Relaxed surfaces of MgIn4Te4 (R-3m)

Miller indices refer to the conventional cell with roughly a = 4.3 Å, c = 150.0 Å. A slab's termination, or an adsorbate's site, needn't be the most stable one. Unless it was free, the lattice is the bulk crystal's, which may come from another functional.

A (0 1 -1 29) slab (48 In, 12 Mg and 48 Te atoms), relaxed in r2SCAN+rVV10 with the first 29 atoms held:
108
Lattice="4.3366 0 0 2.1683 61.6302 0 0 0 26.376" pbc="T T F"
In 2.168 26.05 11.058
Te 4.337 24.175 11.24
Te 4.337 30.19 12.526
In 2.168 28.315 12.709
In 2.168 32.846 12.913
Te 4.337 39.173 12.878
Te 4.337 35.048 12.97
Mg 2.168 37.176 12.971
In 2.168 41.469 13.002
Te 4.337 43.778 13.136
In 2.168 45.894 13.13
In 4.337 48.17 13.24
Te 2.168 50.347 13.278
In 4.337 52.591 13.364
Mg 4.337 56.891 13.401
Te 2.168 58.947 13.35
In 4.337 61.192 13.438
Te 4.337 1.806 13.524
Te 2.168 54.836 13.451
In 2.168 3.983 13.562
In 4.337 6.259 13.672
Te 2.168 8.375 13.665
In 4.337 10.684 13.799
Mg 4.337 14.977 13.83
Te 2.168 17.104 13.832
Te 2.168 12.98 13.923
In 4.337 19.307 13.888
In 4.337 23.838 14.093
Te 2.168 21.963 14.275
In 4.337 52.519 7.056
Te 4.337 1.521 7.218
Te 2.168 54.768 7.166
Te 4.337 6.377 7.302
Te 2.168 59.21 7.261
In 2.168 3.913 7.368
In 4.337 28.646 7.409
In 4.337 56.977 7.393
Te 2.168 12.877 7.511
Mg 4.337 61.239 7.549
In 4.337 10.743 7.634
Te 2.168 17.369 7.649
In 2.168 8.392 7.704
Te 2.168 21.405 7.696
In 4.337 23.83 7.734
In 4.337 15.119 7.807
Mg 4.337 19.44 7.995
Te 2.168 26.782 8.373
Te 2.168 32.939 9.408
In 4.337 30.878 9.498
Te 2.168 41.235 9.792
Te 2.168 37.212 9.901
In 4.337 35.052 10.02
In 4.337 43.506 10.009
Mg 4.337 39.318 10.081
Te 2.168 46.016 10.08
In 4.337 1.729 10.246
In 2.168 50.335 10.213
Te 4.337 52.54 10.206
In 2.168 54.72 10.195
Mg 2.168 59.062 10.183
In 4.337 6.204 10.309
In 4.337 48.013 10.253
Te 4.337 56.979 10.434
Te 4.337 61.083 10.405
Te 2.168 3.989 10.516
Mg 2.168 17.217 10.564
In 2.168 8.496 10.698
Te 4.337 10.617 10.652
In 2.168 12.894 10.652
In 2.168 21.503 10.742
Te 4.337 19.228 10.837
Te 4.337 15.186 10.861
In 4.337 26.169 15.699
Te 2.168 28.048 15.715
Te 2.168 36.993 15.918
In 4.337 30.629 16.014
Te 2.168 32.861 15.985
In 4.337 39.293 16.136
In 2.168 46.032 16.118
Mg 4.337 34.931 16.188
Te 2.168 41.48 16.167
In 4.337 43.692 16.205
Te 4.337 48.026 16.283
Mg 2.168 54.742 16.254
In 2.168 58.996 16.329
In 2.168 50.539 16.417
Te 4.337 56.829 16.442
In 4.337 1.728 16.529
In 2.168 4.067 16.537
Te 4.337 52.832 16.535
Te 4.337 61.207 16.606
Mg 2.168 12.73 16.697
Te 4.337 6.074 16.79
In 2.168 8.514 16.82
In 2.168 16.922 16.824
Te 4.337 14.823 16.921
Te 4.337 10.831 16.975
In 2.168 20.971 17.038
Te 4.337 19.227 17.524
In 2.168 23.598 18.058
Te 4.337 25.399 18.528
Mg 2.168 32.803 18.81
In 2.168 37.056 18.981
Te 4.337 30.768 19.14
Te 4.337 34.759 19.11
In 2.168 28.56 19.178
Te 4.337 39.257 19.172
In 2.168 41.496 19.312
